Relaxed crystal structures

NaCo2Ge2 (I4/mmm), relaxed in r2SCAN:
{"group": "I4/mmm", "cell": {"a": 3.879, "c": 10.261}, "sites": [["Na", "2a", 0, 0, 0], ["Co", "4d", 0, 0.5, 0.25], ["Ge", "4e", 0, 0, 0.3702]]}
